Relaxed structures from a DFT study of N at the coincidence interface of Cu(111) with N-terminated TiN(111)

They can include metastable forms and reference structures, such as a clean host or a free molecule. Learned potentials proposed many of the starting structures, and made any amorphous part.

A periodic cell (Cu84N37Ti27), relaxed in r2SCAN with the first 30 atoms held:
148
Lattice="7.5849 4.3791 0 -7.5849 4.3791 0 0 0 22.9093" pbc="T T T"
Ti -0.851 1.461 18.439
Ti -3.37 2.925 18.439
Ti 1.687 2.925 18.439
Ti -5.907 4.39 18.439
Ti -0.851 4.391 18.439
Ti 4.206 4.391 18.439
Ti -3.379 5.839 18.439
Ti 1.677 5.84 18.439
Ti -0.841 7.304 18.439
N -5.062 2.926 19.383
N -0.005 2.925 19.383
N 5.052 2.926 19.383
N -0.005 0.006 19.515
N -2.533 1.466 19.525
N 2.523 1.466 19.525
N -2.533 4.385 19.515
N 2.523 4.385 19.515
N -0.005 5.845 19.525
Cu -1.255 0.756 21.129
Cu -2.557 2.927 21.129
Cu 2.499 2.927 21.129
Cu -6.315 5.093 21.129
Cu -3.784 5.135 21.129
Cu -1.259 5.093 21.129
Cu 1.273 5.135 21.129
Cu 3.798 5.093 21.129
Cu -0.029 7.306 21.129
Cu -5.062 2.926 21.278
Cu -0.005 2.925 21.278
Cu 5.052 2.926 21.278
Cu -0.006 0.005 0.26
Cu -1.283 2.194 0.306
Cu 1.264 2.183 0.305
Cu 3.774 2.195 0.308
Cu -5.056 4.396 0.305
Cu -2.534 4.384 0.261
Cu 0 4.396 0.309
Cu 2.522 4.384 0.263
Cu 5.058 4.396 0.305
Cu -1.263 6.564 0.305
Cu 1.245 6.574 0.305
Cu 3.792 6.562 0.309
Cu -0.007 1.461 2.347
Cu -6.329 3.658 2.346
Cu -3.795 3.658 2.347
Cu -1.274 3.656 2.348
Cu 1.262 3.653 2.347
Cu 3.785 3.66 2.348
Cu 6.32 3.657 2.346
Cu -2.533 5.84 2.348
Cu 2.519 5.841 2.348
Cu -2.535 1.464 2.362
Cu 2.521 1.466 2.362
Cu -0.006 5.845 2.362
Cu -1.271 0.739 4.403
Cu 1.264 0.739 4.404
Cu -5.062 2.929 4.402
Cu -2.537 2.928 4.402
Cu -0.003 2.924 4.402
Cu 2.53 2.929 4.403
Cu 5.056 2.928 4.402
Cu -3.791 5.12 4.403
Cu -1.266 5.11 4.404
Cu 1.26 5.111 4.403
Cu 3.784 5.119 4.404
Cu -0.003 7.302 4.403
Cu -0.004 0.007 6.426
Cu -2.533 4.385 6.446
Cu -3.8 2.194 6.462
Cu -1.285 2.207 6.456
Cu 1.274 2.203 6.456
Cu 3.788 2.199 6.463
Cu -5.045 4.395 6.457
Cu -0.002 4.385 6.462
Cu 2.523 4.386 6.451
Cu 5.038 4.395 6.456
Cu -1.269 6.556 6.457
Cu 1.258 6.559 6.455
Cu -0.014 1.529 8.456
Cu -6.269 3.628 8.456
Cu 6.265 3.618 8.457
Cu -3.778 3.658 8.519
Cu -1.281 3.673 8.52
Cu 1.277 3.658 8.521
Cu 3.776 3.67 8.522
Cu -2.542 5.827 8.52
Cu 2.517 5.827 8.521
Cu -2.564 1.484 8.563
Cu 2.551 1.483 8.564
Cu -0.004 5.811 8.565
N -0.003 0.008 9.653
Cu -5.048 2.922 10.493
Cu -0.011 2.939 10.492
Cu 5.042 2.914 10.493
Cu -2.535 2.948 10.625
Cu 2.571 2.95 10.623
Cu -3.779 5.105 10.625
Cu -1.288 5.104 10.626
Cu 1.254 5.061 10.624
Cu 3.741 5.145 10.624
Cu 1.338 0.82 10.758
Cu 6.2 5.142 10.752
Cu 0.029 7.195 10.756
N 2.512 1.463 12.248
N 2.525 4.385 12.243
N 5.061 5.833 12.248
N 0.002 5.856 12.248
N -2.532 4.384 12.25
N -0.003 0.005 12.409
N 0 2.916 12.395
N 5.059 2.932 12.395
N 2.516 7.304 12.395
Ti -1.696 2.927 13.338
Ti 3.362 2.925 13.329
Ti -4.212 4.391 13.337
Ti 0.842 4.39 13.333
Ti -1.686 5.837 13.339
Ti 3.371 5.84 13.332
Ti 0.829 1.466 13.39
Ti 5.901 4.378 13.389
Ti 0.843 7.311 13.39
N -0.851 1.473 14.684
N -3.372 2.923 14.654
N 1.687 2.93 14.666
N -5.894 4.384 14.685
N -0.847 4.389 14.653
N 4.202 4.385 14.667
N -3.379 5.842 14.653
N 1.684 5.837 14.666
N -0.85 7.296 14.684
Ti -0.004 0.005 15.912
Ti -2.534 1.469 15.892
Ti 2.529 1.466 15.892
Ti -5.051 2.919 15.895
Ti -0.005 2.936 15.894
Ti 5.045 2.919 15.893
Ti -2.531 4.384 15.883
Ti 2.524 4.385 15.896
Ti -0.007 5.839 15.893
N 0.841 1.466 17.121
N -1.692 2.925 17.119
N 3.365 2.924 17.121
N -4.217 4.388 17.118
N 0.839 4.387 17.122
N 5.894 4.386 17.121
N -1.688 5.843 17.119
N 3.369 5.843 17.122
N 0.837 7.302 17.121

A periodic cell (Cu84N37Ti27), relaxed in r2SCAN with the first 30 atoms held:
148
Lattice="7.5849 4.3791 0 -7.5849 4.3791 0 0 0 22.9093" pbc="T T T"
Ti -0.851 1.461 18.439
Ti -3.37 2.925 18.439
Ti 1.687 2.925 18.439
Ti -5.907 4.39 18.439
Ti -0.851 4.391 18.439
Ti 4.206 4.391 18.439
Ti -3.379 5.839 18.439
Ti 1.677 5.84 18.439
Ti -0.841 7.304 18.439
N -5.062 2.926 19.383
N -0.005 2.925 19.383
N 5.052 2.926 19.383
N -0.005 0.006 19.515
N -2.533 1.466 19.525
N 2.523 1.466 19.525
N -2.533 4.385 19.515
N 2.523 4.385 19.515
N -0.005 5.845 19.525
Cu -1.255 0.756 21.129
Cu -2.557 2.927 21.129
Cu 2.499 2.927 21.129
Cu -6.315 5.093 21.129
Cu -3.784 5.135 21.129
Cu -1.259 5.093 21.129
Cu 1.273 5.135 21.129
Cu 3.798 5.093 21.129
Cu -0.029 7.306 21.129
Cu -5.062 2.926 21.278
Cu -0.005 2.925 21.278
Cu 5.052 2.926 21.278
Cu -0.006 0.005 0.262
Cu -1.285 2.192 0.307
Cu 1.266 2.18 0.307
Cu 3.774 2.198 0.309
Cu -5.054 4.397 0.308
Cu -2.53 4.383 0.263
Cu 0.001 4.395 0.308
Cu 2.52 4.383 0.262
Cu 5.056 4.396 0.308
Cu -1.263 6.564 0.306
Cu 1.245 6.574 0.305
Cu 3.791 6.565 0.308
Cu 1.263 3.65 2.349
Cu -6.325 3.66 2.347
Cu -3.787 3.661 2.35
Cu 6.317 3.658 2.347
Cu -2.533 5.841 2.349
Cu 2.521 5.841 2.349
Cu -2.539 1.468 2.366
Cu -0.006 1.46 2.352
Cu 2.529 1.468 2.366
Cu -1.27 3.651 2.352
Cu 3.78 3.663 2.352
Cu -0.005 5.842 2.36
Cu -1.276 0.748 4.404
Cu 1.273 0.747 4.407
Cu -5.041 2.936 4.399
Cu -2.53 2.927 4.411
Cu -0.001 2.925 4.416
Cu 2.526 2.927 4.411
Cu 5.039 2.936 4.401
Cu -3.789 5.122 4.418
Cu -1.268 5.102 4.403
Cu 1.266 5.101 4.399
Cu 3.786 5.121 4.417
Cu -0.002 7.308 4.382
Cu -0.006 0.095 6.417
Cu -1.357 6.523 6.417
Cu 1.347 6.525 6.408
Cu -3.775 2.194 6.487
Cu -1.277 2.213 6.485
Cu 1.269 2.21 6.486
Cu 3.765 2.195 6.486
Cu -5.037 4.406 6.483
Cu -2.546 4.37 6.473
Cu -0.001 4.366 6.487
Cu 2.537 4.37 6.473
Cu 5.032 4.408 6.485
N 0.001 7.283 7.519
Cu -2.542 1.487 8.608
Cu -0.016 1.492 8.558
Cu 2.527 1.489 8.607
Cu -6.256 3.724 8.622
Cu -3.777 3.658 8.564
Cu -1.287 3.661 8.558
Cu 1.278 3.652 8.56
Cu 3.771 3.668 8.562
Cu 6.251 3.709 8.623
Cu -2.567 5.822 8.564
Cu 2.539 5.821 8.563
Cu -0.007 5.776 8.703
Cu -5.049 2.921 10.525
Cu -0.01 2.934 10.508
Cu 5.028 2.922 10.525
Cu 1.244 0.77 10.672
Cu -2.516 2.928 10.671
Cu 2.538 2.928 10.668
Cu -3.825 5.102 10.659
Cu -1.302 5.127 10.685
Cu 1.256 5.089 10.69
Cu 3.777 5.142 10.657
Cu 6.29 5.112 10.676
Cu 0.009 7.307 10.723
N -0.002 0.008 12.262
N -2.529 1.464 12.27
N 2.526 1.464 12.267
N -2.53 4.386 12.262
N 2.526 4.385 12.26
N -0.001 5.847 12.278
N -5.061 2.924 12.412
N 0 2.929 12.401
N 5.054 2.924 12.412
Ti 0.843 1.462 13.345
Ti -1.691 2.926 13.349
Ti 3.362 2.926 13.346
Ti -4.212 4.39 13.344
Ti 3.373 5.84 13.347
Ti 0.844 4.392 13.355
Ti 5.9 4.393 13.35
Ti -1.683 5.84 13.351
Ti 0.837 7.306 13.362
N -0.846 1.465 14.666
N -3.371 2.926 14.665
N 1.685 2.926 14.668
N -5.903 4.388 14.667
N -0.847 4.387 14.668
N 4.209 4.387 14.666
N -3.376 5.843 14.668
N 1.683 5.844 14.669
N -0.845 7.305 14.67
Ti -0.004 0.008 15.894
Ti -2.531 1.465 15.893
Ti 2.524 1.465 15.893
Ti -5.058 2.926 15.893
Ti -0.006 2.925 15.893
Ti 5.053 2.926 15.896
Ti -2.532 4.385 15.893
Ti 2.525 4.386 15.894
Ti -0.004 5.845 15.896
N 0.84 1.465 17.12
N -1.691 2.925 17.12
N 3.365 2.926 17.12
N -4.217 4.388 17.12
N 0.84 4.387 17.119
N 5.896 4.387 17.12
N -1.689 5.843 17.12
N 3.368 5.844 17.12
N 0.837 7.305 17.119

A periodic cell (Cu84N37Ti27), relaxed in r2SCAN with the first 30 atoms held:
148
Lattice="7.5849 4.3791 0 -7.5849 4.3791 0 0 0 22.9093" pbc="T T T"
Ti -0.851 1.461 18.439
Ti -3.37 2.925 18.439
Ti 1.687 2.925 18.439
Ti -5.907 4.39 18.439
Ti -0.851 4.391 18.439
Ti 4.206 4.391 18.439
Ti -3.379 5.839 18.439
Ti 1.677 5.84 18.439
Ti -0.841 7.304 18.439
N -5.062 2.926 19.383
N -0.005 2.925 19.383
N 5.052 2.926 19.383
N -0.005 0.006 19.515
N -2.533 1.466 19.525
N 2.523 1.466 19.525
N -2.533 4.385 19.515
N 2.523 4.385 19.515
N -0.005 5.845 19.525
Cu -1.255 0.756 21.129
Cu -2.557 2.927 21.129
Cu 2.499 2.927 21.129
Cu -6.315 5.093 21.129
Cu -3.784 5.135 21.129
Cu -1.259 5.093 21.129
Cu 1.273 5.135 21.129
Cu 3.798 5.093 21.129
Cu -0.029 7.306 21.129
Cu -5.062 2.926 21.278
Cu -0.005 2.925 21.278
Cu 5.052 2.926 21.278
Cu -1.282 2.194 0.306
Cu 1.264 2.183 0.305
Cu 3.772 2.196 0.307
Cu -5.059 4.395 0.308
Cu -2.536 4.384 0.263
Cu 0 4.394 0.305
Cu 2.523 4.383 0.263
Cu 5.06 4.394 0.309
Cu 7.579 4.382 0.263
Cu -1.266 6.56 0.307
Cu 1.246 6.571 0.307
Cu 3.793 6.565 0.308
Cu -0.007 1.456 2.348
Cu -1.275 3.658 2.348
Cu 1.266 3.656 2.347
Cu -2.532 1.465 2.362
Cu 2.52 1.466 2.363
Cu -3.798 3.659 2.351
Cu 3.789 3.66 2.352
Cu -2.54 5.841 2.351
Cu -0.006 5.841 2.363
Cu 2.527 5.84 2.351
Cu -1.264 8.027 2.351
Cu 1.255 8.029 2.351
Cu -5.059 2.924 4.409
Cu -2.544 2.931 4.404
Cu -0.002 2.925 4.382
Cu 2.54 2.93 4.405
Cu 5.054 2.924 4.41
Cu -6.32 5.099 4.402
Cu -3.799 5.117 4.413
Cu -1.278 5.124 4.402
Cu 1.274 5.124 4.404
Cu 3.796 5.117 4.415
Cu 6.317 5.1 4.404
Cu -0.002 7.298 4.413
Cu -1.358 2.144 6.424
Cu 1.348 2.139 6.423
Cu -0.002 4.486 6.423
Cu -5.045 4.372 6.483
Cu -2.555 4.4 6.47
Cu 2.55 4.397 6.469
Cu 5.043 4.372 6.483
Cu -3.781 6.571 6.483
Cu -1.271 6.588 6.484
Cu 1.266 6.589 6.483
Cu 3.773 6.567 6.482
Cu -0.002 8.733 6.47
N -0.002 2.925 7.517
Cu -0.014 1.358 8.624
Cu -6.32 3.649 8.558
Cu -3.8 3.653 8.558
Cu -1.354 3.715 8.624
Cu 1.36 3.698 8.623
Cu 3.803 3.663 8.558
Cu -5.036 5.827 8.609
Cu -2.546 5.85 8.559
Cu 2.528 5.849 8.558
Cu 5.029 5.83 8.61
Cu -0.004 5.873 8.608
Cu -1.265 8.018 8.559
Cu -5.061 2.923 10.515
Cu -0.003 2.923 10.532
Cu 5.053 2.923 10.515
Cu 1.263 0.749 10.677
Cu -2.518 2.912 10.675
Cu 2.559 2.916 10.672
Cu -3.803 5.089 10.658
Cu -1.281 5.145 10.674
Cu 1.243 5.106 10.675
Cu 3.771 5.129 10.66
Cu 6.295 5.086 10.672
Cu 0.019 7.308 10.658
N -0.003 0.002 12.264
N -2.53 1.466 12.272
N 2.525 1.466 12.274
N -2.533 4.386 12.264
N 2.528 4.385 12.264
N -0.003 5.842 12.273
N -5.059 2.925 12.405
N -0.003 2.925 12.414
N 5.054 2.924 12.403
Ti 3.363 2.926 13.347
Ti -4.213 4.393 13.346
Ti 5.899 4.391 13.346
Ti -1.685 5.839 13.347
Ti 3.372 5.84 13.345
Ti 0.833 7.304 13.345
Ti 0.841 1.46 13.352
Ti -1.694 2.927 13.352
Ti 0.845 4.39 13.352
N -0.847 1.463 14.669
N -3.373 2.925 14.668
N 1.685 2.925 14.67
N -5.904 4.386 14.668
N -0.848 4.386 14.669
N 4.209 4.386 14.667
N -3.376 5.843 14.668
N 1.681 5.843 14.668
N -0.844 7.305 14.668
Ti -0.004 0.006 15.893
Ti -2.532 1.465 15.894
Ti 2.524 1.466 15.895
Ti -5.061 2.925 15.892
Ti -0.004 2.926 15.895
Ti 5.053 2.925 15.893
Ti -2.533 4.385 15.894
Ti 2.526 4.385 15.894
Ti -0.004 5.844 15.895
N 0.84 1.464 17.119
N -1.692 2.925 17.12
N 3.365 2.925 17.12
N -4.218 4.387 17.12
N 0.839 4.387 17.12
N 5.896 4.386 17.12
N -1.689 5.844 17.12
N 3.368 5.844 17.12
N 0.837 7.304 17.12

A periodic cell (Cu84N37Ti27), relaxed in r2SCAN with the first 30 atoms held:
148
Lattice="7.5849 4.3791 0 -7.5849 4.3791 0 0 0 22.9093" pbc="T T T"
Ti -0.851 1.461 18.439
Ti -3.37 2.925 18.439
Ti 1.687 2.925 18.439
Ti -5.907 4.39 18.439
Ti -0.851 4.391 18.439
Ti 4.206 4.391 18.439
Ti -3.379 5.839 18.439
Ti 1.677 5.84 18.439
Ti -0.841 7.304 18.439
N -5.062 2.926 19.383
N -0.005 2.925 19.383
N 5.052 2.926 19.383
N -0.005 0.006 19.515
N -2.533 1.466 19.525
N 2.523 1.466 19.525
N -2.533 4.385 19.515
N 2.523 4.385 19.515
N -0.005 5.845 19.525
Cu -1.255 0.756 21.129
Cu -2.557 2.927 21.129
Cu 2.499 2.927 21.129
Cu -6.315 5.093 21.129
Cu -3.784 5.135 21.129
Cu -1.259 5.093 21.129
Cu 1.273 5.135 21.129
Cu 3.798 5.093 21.129
Cu -0.029 7.306 21.129
Cu -5.062 2.926 21.278
Cu -0.005 2.925 21.278
Cu 5.052 2.926 21.278
Cu -1.286 2.175 0.307
Cu 1.261 2.163 0.303
Cu -5.058 4.376 0.306
Cu -2.537 4.365 0.259
Cu -0.002 4.377 0.308
Cu 2.519 4.364 0.263
Cu 5.055 4.377 0.308
Cu -1.267 6.544 0.307
Cu 3.789 6.542 0.304
Cu -3.814 6.554 0.303
Cu 1.242 6.554 0.303
Cu -0.008 8.744 0.26
Cu -0.014 1.423 2.346
Cu -3.8 3.616 2.343
Cu -1.282 3.62 2.346
Cu 1.255 3.614 2.345
Cu 3.779 3.616 2.345
Cu -2.541 5.801 2.347
Cu 2.515 5.798 2.346
Cu -1.27 7.999 2.347
Cu 1.251 7.997 2.343
Cu -5.069 5.805 2.356
Cu -0.01 5.805 2.362
Cu 5.042 5.805 2.362
Cu -2.544 2.87 4.402
Cu -0.021 2.873 4.398
Cu 2.517 2.866 4.395
Cu 1.253 5.048 4.403
Cu -6.338 5.058 4.394
Cu -3.801 5.058 4.396
Cu -1.274 5.061 4.407
Cu 3.78 5.05 4.405
Cu 6.305 5.064 4.405
Cu -0.009 7.248 4.402
Cu 2.517 7.24 4.394
Cu -2.53 7.252 4.399
Cu 1.228 2.129 6.433
Cu -5.073 4.309 6.422
Cu -2.536 4.311 6.45
Cu -3.792 6.51 6.436
Cu 1.242 6.477 6.45
Cu -0.031 8.691 6.447
Cu -1.295 2.122 6.463
Cu -0.018 4.309 6.464
Cu 2.512 4.294 6.452
Cu 5.044 4.312 6.463
Cu -1.269 6.498 6.467
Cu 3.778 6.48 6.454
Cu 2.506 1.475 8.432
Cu -0.065 1.375 8.516
Cu -3.749 3.517 8.475
Cu -1.284 3.563 8.531
Cu 1.243 3.564 8.525
Cu 3.778 3.568 8.527
Cu -2.525 5.749 8.518
Cu 2.502 5.699 8.508
Cu -1.284 7.929 8.534
Cu 1.177 7.898 8.459
Cu -0.02 5.724 8.565
Cu 5.028 5.722 8.562
N -5.096 4.373 9.595
Cu -0.019 2.808 10.497
Cu 2.512 7.067 10.524
Cu -2.554 7.17 10.499
Cu -2.493 2.726 10.621
Cu 2.524 2.729 10.624
Cu 1.25 4.936 10.634
Cu 3.731 4.949 10.639
Cu -1.255 4.992 10.638
Cu 6.234 4.951 10.636
Cu -0.034 7.118 10.63
Cu -3.677 4.905 10.75
Cu -6.515 4.976 10.713
N -0.019 0.021 12.274
N -2.517 1.466 12.269
N 2.539 1.478 12.308
N -2.526 4.398 12.281
N 2.518 4.394 12.279
N 0.008 5.85 12.272
N -5.051 2.939 12.422
N 0.004 2.939 12.394
N 5.062 2.939 12.396
Ti 0.85 1.481 13.344
Ti -1.688 2.935 13.336
Ti 3.368 2.937 13.332
Ti -1.678 5.854 13.343
Ti 3.376 5.853 13.324
Ti 0.837 7.314 13.341
Ti -4.22 4.4 13.397
Ti 0.85 4.401 13.358
Ti 5.904 4.399 13.369
N -0.843 1.475 14.669
N -3.367 2.93 14.671
N 1.686 2.935 14.671
N -5.904 4.395 14.672
N -0.847 4.395 14.666
N 4.209 4.397 14.669
N -3.369 5.856 14.675
N 1.684 5.852 14.67
N -0.839 7.311 14.667
Ti 0.004 0.014 15.893
Ti -2.532 1.476 15.896
Ti 2.525 1.476 15.9
Ti -5.058 2.928 15.898
Ti -0.006 2.932 15.896
Ti 5.056 2.931 15.896
Ti -2.526 4.393 15.899
Ti 2.529 4.391 15.893
Ti -0.006 5.853 15.894
N 0.84 1.47 17.122
N -1.69 2.929 17.122
N 3.367 2.931 17.122
N -4.216 4.39 17.12
N 0.841 4.392 17.119
N 5.897 4.391 17.119
N -1.687 5.849 17.122
N 3.369 5.847 17.122
N 0.838 7.309 17.121

A periodic cell (Cu83N37Ti27), relaxed in r2SCAN with the first 30 atoms held:
147
Lattice="7.5849 4.3791 0 -7.5849 4.3791 0 0 0 22.9093" pbc="T T T"
Ti -0.851 1.461 18.439
Ti -3.37 2.925 18.439
Ti 1.687 2.925 18.439
Ti -5.907 4.39 18.439
Ti -0.851 4.391 18.439
Ti 4.206 4.391 18.439
Ti -3.379 5.839 18.439
Ti 1.677 5.84 18.439
Ti -0.841 7.304 18.439
N -5.062 2.926 19.383
N -0.005 2.925 19.383
N 5.052 2.926 19.383
N -0.005 0.006 19.515
N -2.533 1.466 19.525
N 2.523 1.466 19.525
N -2.533 4.385 19.515
N 2.523 4.385 19.515
N -0.005 5.845 19.525
Cu -1.255 0.756 21.129
Cu -2.557 2.927 21.129
Cu 2.499 2.927 21.129
Cu -6.315 5.093 21.129
Cu -3.784 5.135 21.129
Cu -1.259 5.093 21.129
Cu 1.273 5.135 21.129
Cu 3.798 5.093 21.129
Cu -0.029 7.306 21.129
Cu -5.062 2.926 21.278
Cu -0.005 2.925 21.278
Cu 5.052 2.926 21.278
Cu 0.006 0.011 0.269
Cu -3.785 2.188 0.312
Cu -1.271 2.201 0.316
Cu 1.278 2.191 0.312
Cu 3.785 2.198 0.313
Cu -5.045 4.399 0.315
Cu -2.524 4.387 0.269
Cu 0.011 4.401 0.315
Cu 2.531 4.39 0.267
Cu 5.068 4.402 0.307
Cu -1.255 6.566 0.311
Cu 1.254 6.581 0.316
Cu -2.512 1.475 2.367
Cu 0.025 1.478 2.362
Cu 2.546 1.474 2.374
Cu -6.306 3.671 2.372
Cu -3.772 3.659 2.365
Cu -1.249 3.666 2.371
Cu 1.284 3.671 2.362
Cu 3.805 3.668 2.35
Cu 6.343 3.667 2.35
Cu -2.513 5.843 2.362
Cu 0.01 5.858 2.378
Cu 2.537 5.854 2.362
Cu -1.216 0.762 4.398
Cu 1.304 0.758 4.442
Cu -5.031 2.942 4.44
Cu -2.496 2.932 4.43
Cu 0.039 2.949 4.441
Cu 2.555 2.941 4.413
Cu 5.088 2.938 4.397
Cu -3.764 5.114 4.421
Cu -1.235 5.127 4.442
Cu 1.278 5.138 4.426
Cu 3.818 5.135 4.402
Cu 0.023 7.329 4.427
Cu 2.547 4.422 6.433
Cu 5.139 4.434 6.409
Cu -3.754 6.568 6.434
Cu 0.05 0.036 6.481
Cu -3.753 2.21 6.493
Cu -1.217 2.218 6.49
Cu 1.311 2.222 6.528
Cu -5.015 4.411 6.527
Cu -2.493 4.382 6.482
Cu 0.048 4.405 6.538
Cu -1.229 6.596 6.488
Cu 1.274 6.606 6.491
Cu 3.93 3.738 8.313
Cu -2.478 5.806 8.504
Cu 2.515 5.899 8.5
Cu -1.21 8.041 8.546
Cu -2.51 1.496 8.586
Cu 0.01 1.466 8.566
Cu -6.301 3.714 8.571
Cu -3.753 3.673 8.591
Cu -1.223 3.659 8.563
Cu 0.022 5.852 8.619
Cu 2.585 1.497 8.666
Cu 1.371 3.682 8.667
N 2.953 3.09 9.765
Cu -0.055 2.904 10.524
Cu 4.878 2.883 10.453
Cu 2.471 7.249 10.51
Cu 3.538 4.935 10.555
Cu -1.377 5.106 10.642
Cu 1.228 0.751 10.694
Cu -2.599 2.829 10.683
Cu -3.888 5.053 10.724
Cu 1.124 5.107 10.72
Cu 6.226 5.071 10.651
Cu -0.084 7.306 10.657
N -2.523 1.459 12.272
N -2.541 4.378 12.263
N 2.502 4.425 12.305
N 7.565 4.374 12.259
N -5.079 5.796 12.293
N -0.02 5.838 12.278
N -0.001 2.922 12.397
N 5.045 2.919 12.368
N 2.515 7.305 12.405
Ti 3.335 2.919 13.245
Ti 0.846 1.454 13.327
Ti -1.69 2.925 13.34
Ti 0.845 4.385 13.348
Ti 5.888 4.389 13.336
Ti -1.698 5.836 13.344
Ti 3.369 5.841 13.325
Ti 0.823 7.3 13.332
Ti -4.222 4.38 13.373
N -0.85 1.458 14.664
N -3.373 2.921 14.669
N 1.685 2.92 14.656
N -5.915 4.379 14.674
N -0.852 4.386 14.664
N 4.2 4.38 14.656
N -3.385 5.847 14.657
N 1.675 5.845 14.674
N -0.853 7.302 14.662
Ti -2.536 1.468 15.893
Ti 2.523 1.468 15.889
Ti -0.015 2.923 15.891
Ti 5.042 2.92 15.884
Ti -2.533 4.381 15.899
Ti 2.523 4.381 15.886
Ti 7.572 4.381 15.892
Ti -0.015 5.839 15.896
Ti 2.523 7.3 15.902
N 0.837 1.463 17.116
N -1.694 2.922 17.121
N 3.362 2.924 17.117
N -4.222 4.386 17.119
N 0.838 4.384 17.117
N 5.892 4.384 17.115
N -1.693 5.845 17.119
N 3.364 5.84 17.12
N 0.834 7.303 17.118

A periodic cell (Cu84N37Ti27), relaxed in r2SCAN with the first 30 atoms held:
148
Lattice="7.5849 4.3791 0 -7.5849 4.3791 0 0 0 22.9093" pbc="T T T"
Ti -0.851 1.461 18.439
Ti -3.37 2.925 18.439
Ti 1.687 2.925 18.439
Ti -5.907 4.39 18.439
Ti -0.851 4.391 18.439
Ti 4.206 4.391 18.439
Ti -3.379 5.839 18.439
Ti 1.677 5.84 18.439
Ti -0.841 7.304 18.439
N -5.062 2.926 19.383
N -0.005 2.925 19.383
N 5.052 2.926 19.383
N -0.005 0.006 19.515
N -2.533 1.466 19.525
N 2.523 1.466 19.525
N -2.533 4.385 19.515
N 2.523 4.385 19.515
N -0.005 5.845 19.525
Cu -1.255 0.756 21.129
Cu -2.557 2.927 21.129
Cu 2.499 2.927 21.129
Cu -6.315 5.093 21.129
Cu -3.784 5.135 21.129
Cu -1.259 5.093 21.129
Cu 1.273 5.135 21.129
Cu 3.798 5.093 21.129
Cu -0.029 7.306 21.129
Cu -5.062 2.926 21.278
Cu -0.005 2.925 21.278
Cu 5.052 2.926 21.278
Cu -0.005 0.006 0.249
Cu -1.284 2.195 0.299
Cu 1.267 2.184 0.297
Cu 3.774 2.196 0.3
Cu -5.054 4.399 0.298
Cu -2.534 4.385 0.254
Cu 0.001 4.397 0.299
Cu 2.523 4.385 0.256
Cu 5.058 4.398 0.298
Cu -1.262 6.562 0.299
Cu 1.245 6.574 0.297
Cu 3.794 6.564 0.299
Cu -0.006 1.462 2.324
Cu -6.329 3.66 2.324
Cu -3.793 3.66 2.332
Cu -1.273 3.658 2.334
Cu 1.265 3.655 2.333
Cu 3.786 3.662 2.334
Cu 6.322 3.659 2.324
Cu -2.532 5.841 2.334
Cu 2.52 5.842 2.334
Cu -2.537 1.468 2.35
Cu 2.526 1.47 2.35
Cu -0.003 5.843 2.35
Cu -1.268 0.739 4.371
Cu 1.261 0.739 4.371
Cu -5.068 2.934 4.37
Cu -2.54 2.933 4.387
Cu -0.004 2.918 4.371
Cu 2.532 2.934 4.387
Cu 5.063 2.933 4.37
Cu -3.787 5.123 4.386
Cu -1.266 5.109 4.387
Cu 1.262 5.108 4.388
Cu 3.781 5.121 4.388
Cu -0.002 7.307 4.371
Cu -0.001 0.01 6.401
Cu -3.831 2.216 6.426
Cu -1.286 2.201 6.415
Cu 1.28 2.201 6.415
Cu 3.823 2.222 6.427
Cu 0.001 4.35 6.426
Cu -5.046 4.406 6.415
Cu 5.046 4.405 6.415
Cu -1.258 6.561 6.415
Cu 1.253 6.563 6.413
Cu -2.53 4.389 6.45
Cu 2.526 4.389 6.46
Cu -2.615 1.522 8.441
Cu -0.008 1.485 8.406
Cu 2.612 1.52 8.442
Cu 6.311 3.648 8.406
Cu -6.305 3.659 8.406
Cu 0 5.751 8.441
Cu -1.284 3.639 8.514
Cu 1.289 3.623 8.522
Cu -3.804 3.689 8.513
Cu 3.812 3.701 8.522
Cu -2.5 5.844 8.513
Cu 2.483 5.846 8.523
Cu 1.445 0.868 10.365
Cu 6.116 5.218 10.362
Cu 0.026 7.087 10.36
Cu -0.01 2.888 10.478
Cu 5.098 2.944 10.479
Cu -5.087 2.957 10.479
Cu -2.564 2.959 10.615
Cu 2.599 2.954 10.62
Cu 1.248 5.044 10.621
Cu -3.754 5.138 10.617
Cu -1.268 5.079 10.619
Cu 3.735 5.17 10.623
N -0.006 0.009 11.165
N -2.531 4.384 12.237
N 2.525 4.385 12.232
N 2.508 1.47 12.275
N 5.057 5.826 12.276
N 0.01 5.856 12.276
N 0.008 2.894 12.389
N 5.075 2.95 12.39
N 2.492 7.31 12.39
N -0.006 0.005 12.466
Ti -1.693 2.909 13.304
Ti 3.371 2.926 13.316
Ti -4.229 4.397 13.304
Ti 0.839 4.384 13.315
Ti -1.673 5.849 13.305
Ti 3.367 5.847 13.315
Ti 0.871 1.508 13.461
Ti 5.844 4.391 13.464
Ti 0.859 7.257 13.464
N -0.85 1.477 14.696
N -3.374 2.927 14.658
N 1.697 2.942 14.671
N -5.89 4.383 14.695
N -0.849 4.385 14.657
N 4.187 4.39 14.67
N -3.374 5.842 14.657
N 1.688 5.823 14.671
N -0.854 7.294 14.696
Ti -0.005 0.006 15.925
Ti -2.53 1.47 15.902
Ti 2.527 1.461 15.901
Ti -5.058 2.929 15.902
Ti -0.01 2.927 15.902
Ti 5.055 2.921 15.901
Ti -2.533 4.386 15.878
Ti 2.525 4.385 15.884
Ti -0.01 5.844 15.903
N 0.841 1.466 17.127
N -1.694 2.931 17.119
N 3.365 2.923 17.123
N -4.211 4.386 17.119
N 0.837 4.387 17.124
N 5.893 4.387 17.128
N -1.693 5.838 17.12
N 3.369 5.845 17.124
N 0.838 7.303 17.128
